Relaxed point defects in Ga3PSe2 (R3m)

Each is one defect in a periodic cell, named by the atoms that it adds and removes. Nearby atoms may have rearranged, and its site needn't be the most stable one. Unless it was free, the lattice is the bulk crystal's, which may come from another functional.

P in place of one Ga atom (Ga23P9Se16, charge +1, atomic moments summing to 0.5 μB), loosely relaxed in r2SCAN+rVV10:
48
Lattice="1.8989 -9.8672 0 -9.4947 -3.2891 0 0 -4.3854 -11.1047" pbc="T T T"
P -5.729 -16.435 -10.682
P -7.692 -13.079 -10.74
P 0.038 -6.675 -10.737
P -0.008 -13.192 -10.64
P -3.835 -13.145 -10.639
P -5.668 -9.858 -10.623
P -3.801 -6.589 -10.636
P -1.85 -9.887 -10.505
Ga -7.728 -13.181 -8.379
Ga -0.06 -6.71 -8.381
Ga -7.638 -6.641 -8.384
Ga -3.861 -13.184 -8.332
Ga -0.051 -13.211 -8.334
Ga -5.731 -9.918 -8.314
Ga -3.827 -6.613 -8.328
Ga -1.998 -9.97 -8.204
Se -5.804 -14.3 -7.325
Se -0.034 -4.499 -7.315
Se -7.653 -11.023 -7.239
Se -0.026 -11.044 -7.181
Se -5.739 -7.711 -7.244
Se -1.941 -7.727 -7.197
Se -3.855 -4.422 -7.226
Se -3.912 -11.053 -7.114
Se -7.488 -6.492 -4.095
Se -7.542 -13.113 -4.023
Se -3.701 -13.109 -3.99
Se -5.652 -9.823 -4.004
Se -1.848 -9.79 -3.995
Se -3.735 -6.533 -4.017
Se 0.05 -6.494 -3.943
Se -1.819 -3.259 -3.94
Ga -7.532 -10.933 -2.867
Ga 0.054 -10.897 -2.865
Ga -5.632 -7.623 -2.888
Ga -7.515 -4.328 -2.892
Ga 0.165 -4.276 -2.933
Ga -3.735 -10.914 -2.844
Ga -1.863 -7.611 -2.811
Ga -3.732 -4.381 -2.805
Ga -5.698 -7.623 -0.45
Ga -7.536 -4.388 -0.454
P 0.015 -4.353 -0.457
Ga -7.647 -10.971 -0.446
Ga -3.796 -10.956 -0.405
Ga -1.904 -7.671 -0.372
Ga -3.734 -4.402 -0.36
Ga -1.923 -1.123 -0.439

P in place of one Ga atom (Ga23P9Se16, charge -1, atomic moments summing to 0.6 μB), loosely relaxed in r2SCAN+rVV10:
48
Lattice="1.8989 -9.8672 0 -9.4947 -3.2891 0 0 -4.3854 -11.1047" pbc="T T T"
P -7.575 -13.121 -10.72
P 0.025 -13.041 -10.727
P -1.908 -9.844 -10.679
P -5.671 -16.446 -10.614
P -3.766 -13.154 -10.629
P -5.69 -9.86 -10.648
P 0.001 -6.564 -10.614
P -3.791 -6.539 -10.567
P -0.736 -12.822 -8.705
Ga -7.543 -13.207 -8.431
Ga -1.941 -9.843 -8.37
Ga -3.611 -13.247 -8.302
Ga -5.717 -9.963 -8.339
Ga -7.668 -6.648 -8.284
Ga -0.01 -6.525 -8.292
Ga -3.869 -6.603 -8.238
Se 0.001 -11.021 -7.417
Se -5.715 -14.269 -7.293
Se -7.615 -11.067 -7.265
Se -0.055 -4.395 -7.272
Se -3.774 -11.018 -7.246
Se -5.749 -7.815 -7.24
Se -1.905 -7.694 -7.228
Se -4.113 -4.702 -6.854
Se -7.606 -13.14 -3.999
Se -3.816 -13.108 -3.985
Se -5.671 -9.837 -4.014
Se -1.889 -9.847 -4.014
Se -7.584 -6.552 -4.011
Se -3.793 -6.52 -4.014
Se 0.019 -6.541 -4.015
Se -1.907 -3.229 -3.979
Ga -7.571 -10.941 -2.871
Ga -5.667 -7.643 -2.855
Ga -1.903 -7.635 -2.9
Ga 0.009 -4.346 -2.855
Ga -3.782 -10.928 -2.819
Ga -0.002 -10.914 -2.796
Ga -7.593 -4.371 -2.834
Ga -3.803 -4.33 -2.828
Ga -1.93 -7.64 -0.474
Ga -3.781 -10.955 -0.375
Ga -7.505 -10.931 -0.435
Ga -5.644 -7.655 -0.413
Ga -7.601 -4.375 -0.389
Ga -3.804 -4.329 -0.38
Ga -0.008 -4.35 -0.418
Ga -1.897 -1.058 -0.338

P in place of one Ga atom (Ga23P9Se16, charge -3, atomic moments summing to 0.6 μB), loosely relaxed in r2SCAN+rVV10:
48
Lattice="1.8989 -9.8672 0 -9.4947 -3.2891 0 0 -4.3854 -11.1047" pbc="T T T"
P -0.062 -13.197 -10.767
P -7.647 -13.154 -10.666
P -5.719 -9.89 -10.702
P -5.693 -16.438 -10.618
P -3.782 -13.137 -10.605
P -1.91 -9.846 -10.638
P -3.795 -6.553 -10.617
P -0.027 -6.563 -10.636
P -0.72 -13.594 -8.752
Ga -5.695 -9.884 -8.386
Ga -7.671 -13.243 -8.336
Ga -3.147 -13.108 -8.322
Ga -1.834 -9.767 -8.309
Ga -7.557 -6.578 -8.265
Ga 0.061 -6.477 -8.297
Ga -3.472 -6.025 -8.323
Se -5.709 -14.194 -7.409
Se -5.607 -7.741 -7.404
Se -7.563 -11 -7.313
Se -3.729 -10.924 -7.309
Se 0.011 -4.327 -7.302
Se -0.042 -10.885 -7.236
Se -1.855 -7.554 -7.249
Se -4.528 -4.782 -6.557
Se -7.606 -13.141 -4.052
Se -1.931 -3.298 -4.087
Se -5.722 -9.869 -3.998
Se -1.934 -9.844 -4.019
Se -7.596 -6.558 -4.009
Se -3.831 -6.574 -3.974
Se 0.001 -6.56 -4.002
Se -3.838 -13.095 -3.916
Ga -0.005 -10.981 -2.921
Ga -1.92 -7.647 -2.86
Ga -0.025 -4.347 -2.864
Ga -7.612 -10.982 -2.817
Ga -3.815 -10.905 -2.777
Ga -5.718 -7.692 -2.812
Ga -7.638 -4.372 -2.823
Ga -3.797 -4.355 -2.821
Ga -1.952 -7.647 -0.451
Ga -1.929 -1.14 -0.497
Ga -7.595 -10.972 -0.369
Ga -3.791 -10.935 -0.351
Ga -5.706 -7.716 -0.37
Ga -7.631 -4.368 -0.39
Ga -3.81 -4.362 -0.367
Ga -0.03 -4.358 -0.421

Se in place of one Ga atom (Ga23P8Se17, charge +1), relaxed in r2SCAN+rVV10:
48
Lattice="1.8989 -9.8672 0 -9.4947 -3.2891 0 0 -4.3854 -11.1047" pbc="T T T"
P -7.439 -13.251 -10.662
P -2.098 -10.036 -10.65
P -3.799 -6.579 -10.664
P 0.042 -6.323 -10.653
P -5.674 -16.419 -10.636
P -3.813 -13.193 -10.634
P -0.011 -13.126 -10.643
P -5.727 -9.876 -10.636
Ga -3.804 -6.594 -8.358
Ga 0.013 -6.556 -8.36
Ga -7.591 -13.181 -8.34
Ga -3.8 -13.18 -8.331
Ga -0.005 -13.174 -8.339
Ga -5.706 -9.889 -8.331
Ga -1.93 -9.916 -8.35
Ga -7.597 -6.597 -8.333
Se -0.004 -10.975 -7.253
Se -1.879 -7.702 -7.298
Se -5.698 -14.276 -7.224
Se -7.614 -10.99 -7.248
Se -3.815 -10.996 -7.214
Se -5.69 -7.696 -7.234
Se -3.791 -4.414 -7.233
Se -0.003 -4.389 -7.214
Se -3.779 -13.134 -4.053
Se -1.888 -9.86 -4.061
Se -7.584 -13.144 -4.04
Se -5.685 -9.851 -4.035
Se -3.788 -6.56 -4.042
Se -7.587 -6.562 -3.93
Se 0.006 -6.571 -3.941
Se -1.887 -3.273 -3.911
Ga -7.539 -10.977 -2.866
Ga -3.775 -10.949 -2.875
Ga -5.64 -7.685 -2.864
Ga -1.929 -7.704 -2.869
Ga 0.018 -4.384 -2.898
Ga -7.565 -4.316 -2.864
Ga 0.01 -10.892 -2.845
Ga -3.834 -4.396 -2.845
Ga -7.585 -11.036 -0.44
Ga -3.801 -10.962 -0.427
Ga -1.926 -7.771 -0.442
Ga -5.63 -7.645 -0.436
Ga -3.861 -4.376 -0.416
Ga -7.525 -4.317 -0.438
Ga -1.94 -1.043 -0.416
Se -0.005 -4.394 -0.203

Se in place of one Ga atom (Ga23P8Se17, charge +3), loosely relaxed in r2SCAN+rVV10:
48
Lattice="1.8989 -9.8672 0 -9.4947 -3.2891 0 0 -4.3854 -11.1047" pbc="T T T"
P -5.729 -16.448 -10.633
P -7.566 -13.174 -10.559
P 0.007 -13.2 -10.619
P -3.819 -13.144 -10.64
P -5.66 -9.863 -10.625
P -3.819 -6.576 -10.612
P -1.901 -9.873 -10.548
P 0.004 -6.583 -10.546
Ga -3.791 -13.168 -8.332
Ga -0.032 -13.194 -8.308
Ga -5.672 -9.872 -8.313
Ga -7.571 -6.599 -8.325
Ga -3.809 -6.597 -8.305
Ga -7.596 -13.177 -8.214
Ga -1.882 -9.874 -8.196
Ga 0.001 -6.659 -8.191
Se -5.675 -14.28 -7.225
Se -7.55 -10.987 -7.168
Se -3.791 -10.993 -7.205
Se 0.013 -11.011 -7.178
Se -5.695 -7.699 -7.206
Se -3.815 -4.412 -7.209
Se 0.004 -4.414 -7.228
Se -1.923 -7.691 -7.143
Se 0.011 -6.68 -4.083
Se -7.478 -6.483 -4.119
Se -2.033 -3.185 -4.105
Se -7.591 -13.117 -4.015
Se -3.802 -13.14 -3.991
Se -5.669 -9.856 -4.025
Se -1.895 -9.835 -3.981
Se -3.808 -6.566 -4.017
Ga -0.006 -4.349 -3.915
Ga -7.52 -10.931 -2.854
Ga -5.68 -7.707 -2.869
Ga -1.938 -7.649 -2.851
Ga -3.824 -4.41 -2.856
Ga -7.61 -4.328 -2.857
Ga -3.775 -10.957 -2.835
Ga 0.031 -10.892 -2.849
Ga -7.636 -10.998 -0.423
Ga -3.814 -10.965 -0.401
Ga -1.873 -7.717 -0.421
Ga -5.687 -7.628 -0.436
Ga -7.547 -4.393 -0.424
Ga -3.795 -4.331 -0.425
Ga -1.949 -1.135 -0.419
Se 0.005 -4.391 -0.296

Se in place of one Ga atom (Ga23P8Se17, charge -1), relaxed in r2SCAN+rVV10:
48
Lattice="1.8989 -9.8672 0 -9.4947 -3.2891 0 0 -4.3854 -11.1047" pbc="T T T"
P -0.116 -13.114 -10.797
P -3.819 -13.15 -10.673
P -7.623 -13.141 -10.679
P -5.711 -9.87 -10.663
P -1.918 -9.865 -10.664
P -3.83 -6.585 -10.687
P -5.73 -16.449 -10.604
P -0.019 -6.56 -10.606
Se -0.575 -12.86 -8.553
Ga -3.786 -13.217 -8.356
Ga -7.558 -13.128 -8.38
Ga -5.672 -9.897 -8.355
Ga -3.81 -6.664 -8.39
Ga -1.85 -9.87 -8.341
Ga -7.663 -6.67 -8.275
Ga 0.042 -6.49 -8.275
Se -5.728 -14.282 -7.284
Se -7.53 -10.986 -7.267
Se -3.755 -11.009 -7.27
Se -5.659 -7.741 -7.272
Se -1.895 -7.649 -7.284
Se -4.019 -4.634 -7.157
Se 0.085 -10.664 -7.131
Se 0.181 -4.5 -7.037
Se -3.864 -6.528 -4.094
Se -7.615 -13.125 -4.002
Se -3.832 -13.119 -4.006
Se -5.74 -9.844 -4.004
Se -1.938 -9.849 -4.018
Se -0.022 -6.553 -4
Se -7.624 -6.532 -4.001
Se -1.931 -3.243 -4.016
Ga -5.714 -7.64 -2.868
Ga -1.982 -7.62 -2.94
Ga -3.82 -4.367 -2.871
Ga -0.028 -4.346 -2.852
Ga -7.629 -10.951 -2.831
Ga -3.838 -10.935 -2.842
Ga -0.021 -10.922 -2.847
Ga -7.612 -4.355 -2.827
Ga -2 -7.624 -0.532
Ga -7.606 -10.962 -0.384
Ga -3.845 -10.961 -0.403
Ga -5.712 -7.67 -0.424
Ga -7.624 -4.375 -0.387
Ga -3.816 -4.396 -0.427
Ga -0.034 -4.355 -0.408
Ga -1.914 -1.113 -0.402

Se in place of one Ga atom (Ga23P8Se17, charge -3), loosely relaxed in r2SCAN+rVV10:
48
Lattice="1.8989 -9.8672 0 -9.4947 -3.2891 0 0 -4.3854 -11.1047" pbc="T T T"
P -0.09 -13.193 -10.91
P -7.655 -13.151 -10.664
P -5.723 -9.877 -10.721
P -3.806 -6.549 -10.665
P -5.712 -16.429 -10.599
P -3.808 -13.127 -10.631
P -1.914 -9.848 -10.641
P -0.037 -6.536 -10.625
Se -0.756 -13.589 -8.817
Ga -5.672 -9.868 -8.411
Ga -7.697 -13.211 -8.334
Ga -3.443 -13.193 -8.31
Ga -1.81 -9.778 -8.307
Ga 0.061 -6.426 -8.278
Ga -3.632 -6.156 -8.345
Ga -7.564 -6.6 -8.248
Se -5.731 -14.192 -7.391
Se -5.56 -7.718 -7.418
Se -7.533 -10.974 -7.347
Se -3.736 -10.936 -7.333
Se -1.88 -7.529 -7.295
Se -0.027 -10.734 -7.11
Se 0.198 -4.402 -7.096
Se -4.46 -4.727 -6.587
Se -7.608 -13.131 -4.054
Se -1.93 -3.323 -4.118
Se -5.733 -9.861 -4.022
Se -1.947 -9.848 -4.019
Se -3.863 -6.565 -4.023
Se -0.013 -6.562 -3.986
Se -7.607 -6.543 -3.998
Se -3.846 -13.093 -3.919
Ga -0.007 -11.01 -2.96
Ga -1.97 -7.636 -2.896
Ga -0.034 -4.342 -2.855
Ga -7.61 -10.972 -2.821
Ga -3.837 -10.9 -2.788
Ga -5.728 -7.685 -2.829
Ga -7.648 -4.358 -2.817
Ga -3.798 -4.364 -2.841
Ga -1.992 -7.626 -0.498
Ga -1.93 -1.157 -0.546
Ga -7.601 -10.964 -0.376
Ga -3.82 -10.933 -0.365
Ga -5.727 -7.705 -0.389
Ga -7.642 -4.351 -0.388
Ga -3.809 -4.365 -0.39
Ga -0.038 -4.34 -0.407

Se in place of one Ga atom (Ga23P8Se17, charge -5), loosely relaxed in r2SCAN+rVV10:
48
Lattice="1.8989 -9.8672 0 -9.4947 -3.2891 0 0 -4.3854 -11.1047" pbc="T T T"
P -7.637 -13.184 -10.838
P -5.703 -9.897 -10.814
P -5.724 -16.402 -10.728
P -0.027 -6.534 -10.652
P -3.793 -13.117 -10.559
P -1.905 -9.82 -10.648
P -3.806 -6.513 -10.591
P 0.062 -13.103 -10.522
Ga -7.813 -13.33 -8.534
Ga -5.752 -9.987 -8.511
Se -1.06 -13.732 -8.398
Ga -7.677 -6.663 -8.394
Ga -1.904 -9.794 -8.322
Ga -0.006 -6.509 -8.316
Ga -3.501 -13.336 -8.17
Ga -3.803 -6.167 -8.183
Se -5.899 -14.279 -7.488
Se -5.709 -7.845 -7.509
Se -7.605 -11.1 -7.444
Se -3.816 -10.985 -7.36
Se -1.961 -7.565 -7.276
Se -0.102 -10.787 -7.195
Se 0.1 -4.454 -7.193
Se -4.929 -5.021 -6.293
Se -5.453 -9.687 -4.279
Se -7.554 -13.122 -4.103
Se -1.89 -3.2 -4.074
Se -1.82 -9.766 -3.962
Se -7.531 -6.519 -4.031
Se 0.059 -6.504 -4.007
Se -3.784 -12.996 -3.884
Se -3.688 -6.501 -3.908
Ga -7.347 -10.851 -3.005
Ga -5.612 -7.667 -2.896
Ga -7.6 -4.321 -2.862
Ga 0.012 -4.297 -2.893
Ga 0.078 -10.868 -2.817
Ga -3.776 -10.775 -2.79
Ga -3.724 -4.277 -2.819
Ga -1.773 -7.61 -2.727
Ga -7.672 -11.018 -0.626
Ga -5.67 -7.746 -0.461
Ga -0.033 -4.324 -0.458
Ga -3.799 -10.89 -0.354
Ga -7.631 -4.347 -0.434
Ga -3.789 -4.3 -0.383
Ga -1.926 -0.972 -0.372
Ga -1.829 -7.697 -0.304

Se in place of one Ga atom (Ga23P8Se17, charge +2, atomic moments summing to 0.5 μB), relaxed in r2SCAN+rVV10:
48
Lattice="1.8989 -9.8672 0 -9.4947 -3.2891 0 0 -4.3854 -11.1047" pbc="T T T"
P -5.697 -16.418 -10.63
P -7.499 -13.207 -10.649
P -3.823 -13.18 -10.626
P -0.005 -13.163 -10.632
P -2.033 -9.991 -10.628
P -5.698 -9.865 -10.624
P -3.807 -6.579 -10.642
P 0.038 -6.415 -10.64
Ga -7.606 -13.174 -8.306
Ga -3.797 -13.18 -8.321
Ga -0.013 -13.189 -8.326
Ga -5.695 -9.875 -8.315
Ga -1.908 -9.903 -8.3
Ga -7.595 -6.599 -8.326
Ga -3.808 -6.597 -8.334
Ga 0.006 -6.594 -8.313
Se -1.89 -7.702 -7.25
Se -5.705 -14.273 -7.233
Se -7.598 -10.989 -7.227
Se -3.803 -10.991 -7.217
Se 0.003 -10.992 -7.232
Se -5.697 -7.69 -7.215
Se -3.798 -4.416 -7.218
Se -0.002 -4.408 -7.229
Se -3.783 -13.134 -4.05
Se -1.889 -9.852 -4.05
Se -7.587 -13.137 -4.037
Se -5.681 -9.854 -4.033
Se -3.789 -6.559 -4.038
Se 0.009 -6.592 -3.965
Se -7.56 -6.544 -3.966
Se -1.913 -3.257 -3.949
Ga 0.019 -4.373 -3.09
Ga -7.53 -10.971 -2.867
Ga -3.77 -10.953 -2.872
Ga 0.01 -10.886 -2.857
Ga -5.638 -7.693 -2.87
Ga -1.933 -7.696 -2.867
Ga -3.838 -4.397 -2.855
Ga -7.571 -4.308 -2.871
Ga -7.61 -11.026 -0.442
Ga -3.804 -10.964 -0.426
Ga -1.916 -7.775 -0.441
Ga -5.641 -7.628 -0.443
Ga -3.843 -4.354 -0.427
Ga -7.516 -4.324 -0.443
Ga -1.954 -1.079 -0.43
Se 0.004 -4.385 -0.273

Se in place of one Ga atom (Ga23P8Se17, charge -2, atomic moments summing to 0.6 μB), loosely relaxed in r2SCAN+rVV10:
48
Lattice="1.8989 -9.8672 0 -9.4947 -3.2891 0 0 -4.3854 -11.1047" pbc="T T T"
P -0.071 -13.092 -10.964
P -7.638 -13.135 -10.68
P -5.713 -9.854 -10.693
P -5.71 -16.424 -10.598
P -3.799 -13.121 -10.65
P -1.916 -9.845 -10.649
P -3.802 -6.512 -10.596
P -0.034 -6.526 -10.612
Se -0.642 -13.26 -8.825
Ga -7.646 -13.225 -8.365
Ga -5.698 -9.936 -8.387
Ga -3.545 -13.219 -8.327
Ga -1.841 -9.851 -8.323
Ga -7.629 -6.627 -8.254
Ga -3.809 -6.482 -8.25
Ga 0.027 -6.454 -8.272
Se -5.714 -14.229 -7.353
Se -7.575 -11.027 -7.311
Se -3.758 -10.982 -7.298
Se -5.668 -7.797 -7.309
Se -1.88 -7.631 -7.263
Se 0.001 -10.872 -7.182
Se 0.189 -4.457 -7.045
Se -4.296 -4.72 -6.737
Se -1.928 -3.282 -4.074
Se -7.61 -13.131 -4.04
Se -3.835 -13.093 -3.959
Se -5.701 -9.831 -4.034
Se -1.936 -9.842 -4.031
Se -7.612 -6.531 -3.995
Se -3.867 -6.516 -4.043
Se -0.005 -6.542 -3.999
Ga -0.015 -10.97 -2.912
Ga -7.584 -10.945 -2.868
Ga -1.978 -7.613 -2.945
Ga -0.03 -4.334 -2.85
Ga -3.821 -10.909 -2.809
Ga -5.714 -7.652 -2.845
Ga -7.625 -4.347 -2.823
Ga -3.805 -4.331 -2.831
Ga -2.013 -7.597 -0.552
Ga -1.92 -1.104 -0.479
Ga -7.555 -10.929 -0.434
Ga -3.815 -10.93 -0.368
Ga -5.71 -7.675 -0.399
Ga -7.636 -4.346 -0.385
Ga -3.804 -4.323 -0.369
Ga -0.037 -4.33 -0.401

Se in place of one P atom (Ga24P7Se17, charge -1), relaxed in r2SCAN+rVV10:
48
Lattice="1.8989 -9.8672 0 -9.4947 -3.2891 0 0 -4.3854 -11.1047" pbc="T T T"
Se 0.007 -13.021 -10.894
P -7.595 -13.099 -10.687
P -5.704 -9.816 -10.664
P -5.705 -16.409 -10.595
P -3.793 -13.12 -10.59
P -1.917 -9.792 -10.646
P -3.798 -6.492 -10.595
P -0.012 -6.511 -10.578
Ga -7.699 -13.305 -8.379
Ga -5.723 -9.939 -8.358
Ga -1.934 -4.177 -8.403
Ga -3.805 -13.218 -8.266
Ga -1.85 -9.956 -8.331
Ga -7.602 -6.645 -8.262
Ga -3.758 -6.511 -8.257
Ga -0.011 -6.524 -8.245
Se -0.036 -11.239 -7.42
Se -5.768 -14.288 -7.257
Se -7.603 -11.098 -7.297
Se -3.807 -10.984 -7.252
Se -5.656 -7.766 -7.279
Se -1.875 -7.738 -7.209
Se -4.136 -4.517 -6.891
Se 0.265 -4.506 -6.921
Se -7.578 -13.115 -4.058
Se -5.631 -9.775 -4.088
Se -3.815 -13.073 -3.963
Se -1.894 -9.816 -4.019
Se -7.569 -6.508 -3.96
Se -3.82 -6.484 -4.044
Se 0.016 -6.518 -3.967
Se -1.894 -3.249 -4.047
Ga -7.504 -10.913 -2.955
Ga 0.023 -10.926 -2.908
Ga -1.94 -7.609 -2.919
Ga -3.796 -10.885 -2.822
Ga -5.654 -7.628 -2.84
Ga -7.599 -4.316 -2.815
Ga -3.784 -4.306 -2.834
Ga 0.004 -4.301 -2.832
Ga -7.434 -10.834 -0.553
Ga -2.06 -7.531 -0.518
Ga -1.893 -1.138 -0.484
Ga -3.807 -10.914 -0.369
Ga -5.669 -7.63 -0.389
Ga -7.625 -4.334 -0.38
Ga -3.808 -4.29 -0.38
Ga -0.01 -4.31 -0.389

Se in place of one P atom (Ga48P15Se33, charge +1), relaxed in r2SCAN+rVV10:
96
Lattice="7.5958 -4.3854 -11.1047 0 8.7709 -11.1047 7.5958 4.3854 11.1047" pbc="T T T"
Se 7.603 4.38 -18.337
Se 7.594 2.208 -15.099
Se 5.695 5.496 -15.099
Se 9.489 5.494 -15.099
Ga 7.59 4.401 -13.939
Ga 7.6 -2.196 -11.507
Ga 5.712 1.101 -11.505
Ga 9.481 1.102 -11.505
Ga 3.809 4.395 -11.505
Ga 7.596 4.387 -11.504
Ga 11.382 4.396 -11.506
Ga 1.899 7.676 -11.508
Ga 5.695 7.661 -11.505
Ga 9.499 7.661 -11.506
Ga 13.299 7.675 -11.508
P 7.597 -0.006 -10.641
P 5.698 3.29 -10.643
P 9.493 3.29 -10.642
P 3.794 6.581 -10.642
P 7.597 6.578 -10.642
P 11.4 6.582 -10.642
Ga 3.819 0.008 -8.338
Ga 7.601 -0.001 -8.345
Ga 11.385 0.009 -8.339
Ga 1.921 3.289 -8.34
Ga 5.709 3.288 -8.348
Ga 9.492 3.288 -8.347
Ga 13.279 3.289 -8.339
Ga 3.804 6.571 -8.346
Ga 7.601 6.564 -8.347
Ga 11.395 6.571 -8.346
Ga 5.706 9.845 -8.34
Ga 9.497 9.842 -8.337
Se 5.702 -1.102 -7.234
Se 9.499 -1.1 -7.235
Se 3.807 2.192 -7.228
Se 7.599 2.188 -7.233
Se 11.391 2.193 -7.227
Se 1.902 5.476 -7.235
Se 5.7 5.477 -7.235
Se 9.499 5.476 -7.233
Se 13.296 5.476 -7.235
Se 3.803 8.766 -7.236
Se 7.599 8.759 -7.229
Se 11.401 8.765 -7.234
Se 3.796 0.012 -3.995
Se 7.595 0.005 -3.993
Se 11.392 0.009 -3.996
Se 1.898 3.305 -3.993
Se 5.692 3.297 -4.001
Se 9.503 3.294 -4.003
Se 13.293 3.305 -3.994
Se 3.788 6.596 -3.993
Se 7.595 6.593 -3.999
Se 11.4 6.595 -3.994
Se 5.693 9.878 -3.994
Se 9.495 9.879 -3.993
Ga 7.597 2.208 -2.885
Ga 5.694 5.493 -2.884
Ga 9.494 5.491 -2.886
Ga 5.687 -1.085 -2.835
Ga 9.498 -1.087 -2.836
Ga 3.785 2.201 -2.842
Ga 11.406 2.197 -2.843
Ga 1.889 5.496 -2.835
Ga 13.297 5.495 -2.835
Ga 3.791 8.794 -2.836
Ga 7.593 8.796 -2.842
Ga 11.393 8.793 -2.835
Ga 7.602 2.049 -0.457
Ga 5.572 5.555 -0.456
Ga 9.623 5.55 -0.458
Ga 3.791 2.188 -0.411
Ga 11.409 2.185 -0.411
Ga 7.598 8.78 -0.411
P 1.9 1.095 0.462
P 5.682 1.088 0.467
P 9.517 1.087 0.471
P 13.299 1.093 0.462
P 3.781 4.375 0.469
Se 7.592 4.387 0.502
P 11.412 4.371 0.469
P 5.697 7.696 0.469
P 9.494 7.692 0.467
P 7.598 10.964 0.461
Ga 1.904 1.091 2.758
Ga 13.302 1.089 2.758
Ga 7.601 10.961 2.757
Ga 7.601 4.379 2.933
Se 5.674 3.272 3.891
Se 9.528 3.269 3.89
Se 7.598 6.602 3.89
Se 7.594 4.399 7.113
Ga 5.695 3.303 8.267
Ga 9.491 3.304 8.267
Ga 7.594 6.594 8.268

P in place of one Se atom (Ga48P17Se31, charge -1), relaxed in r2SCAN+rVV10:
96
Lattice="7.5958 -4.3854 -11.1047 0 8.7709 -11.1047 7.5958 4.3854 11.1047" pbc="T T T"
Ga 7.6 2.348 -19.406
Ga 5.852 5.381 -19.406
Ga 9.357 5.387 -19.404
P 7.606 4.372 -18.274
Se 7.593 2.2 -15.109
Se 5.687 5.498 -15.109
Se 9.495 5.497 -15.109
Ga 7.59 4.402 -13.963
Ga 7.598 -2.215 -11.494
Ga 5.703 1.092 -11.511
Ga 9.493 1.091 -11.512
Ga 3.797 4.391 -11.512
Ga 7.597 4.385 -11.526
Ga 11.396 4.389 -11.514
Ga 1.88 7.684 -11.494
Ga 5.692 7.672 -11.511
Ga 9.5 7.671 -11.512
Ga 13.311 7.682 -11.495
P 5.698 3.289 -10.658
P 9.493 3.289 -10.658
P 7.595 6.575 -10.657
P 7.597 -0.007 -10.649
P 3.792 6.581 -10.649
P 11.398 6.578 -10.649
Ga 5.703 3.281 -8.36
Ga 9.498 3.28 -8.36
Ga 7.6 6.57 -8.359
Ga 9.518 9.852 -8.363
Ga 7.602 -0.016 -8.349
Ga 3.794 6.577 -8.348
Ga 11.405 6.574 -8.348
Se 5.703 -1.112 -7.263
Se 9.499 -1.109 -7.258
Se 3.8 2.183 -7.262
Se 11.399 2.184 -7.261
Se 1.899 5.475 -7.258
Se 5.703 5.472 -7.253
Se 9.493 5.471 -7.252
Se 13.299 5.474 -7.257
Se 3.801 8.768 -7.256
Se 7.599 8.767 -7.262
Se 11.401 8.766 -7.26
Se 7.599 2.191 -7.249
Se 3.788 0.013 -3.996
Se 7.591 0.01 -3.992
Se 11.394 0.012 -3.996
Se 1.892 3.296 -3.995
Se 5.689 3.298 -3.993
Se 9.497 3.298 -3.994
Se 13.293 3.297 -3.994
Se 3.79 6.592 -3.994
Se 7.593 6.595 -3.995
Se 11.393 6.593 -3.992
Se 5.696 9.884 -3.998
Se 9.488 9.885 -3.997
Ga 5.685 -1.084 -2.841
Ga 9.494 -1.084 -2.841
Ga 3.786 2.204 -2.831
Ga 7.591 2.207 -2.841
Ga 11.395 2.204 -2.832
Ga 1.889 5.492 -2.841
Ga 5.691 5.497 -2.844
Ga 9.491 5.497 -2.843
Ga 13.293 5.494 -2.84
Ga 3.794 8.793 -2.843
Ga 7.591 8.792 -2.834
Ga 11.387 8.793 -2.841
Ga 3.782 2.181 -0.397
Ga 7.598 2.189 -0.407
Ga 11.414 2.18 -0.397
Ga 5.697 5.482 -0.409
Ga 9.5 5.482 -0.409
Ga 7.597 8.788 -0.399
P 5.696 1.096 0.447
P 9.498 1.095 0.446
P 3.799 4.382 0.446
P 7.598 4.385 0.445
P 11.396 4.381 0.445
P 5.698 7.674 0.446
P 9.494 7.675 0.447
P 1.899 1.094 0.492
P 13.296 1.092 0.491
P 7.595 10.961 0.489
Ga 5.684 1.084 2.744
Ga 3.786 4.366 2.743
Ga 7.606 4.375 2.743
Ga 11.418 4.365 2.741
Ga 5.704 7.685 2.743
Ga 9.497 7.686 2.744
Se 5.701 3.285 3.849
Se 7.599 6.569 3.848
Se 9.504 3.281 3.85
Se 7.592 4.396 7.11
Ga 5.694 3.305 8.279
Ga 9.486 3.305 8.28
Ga 7.591 6.587 8.281
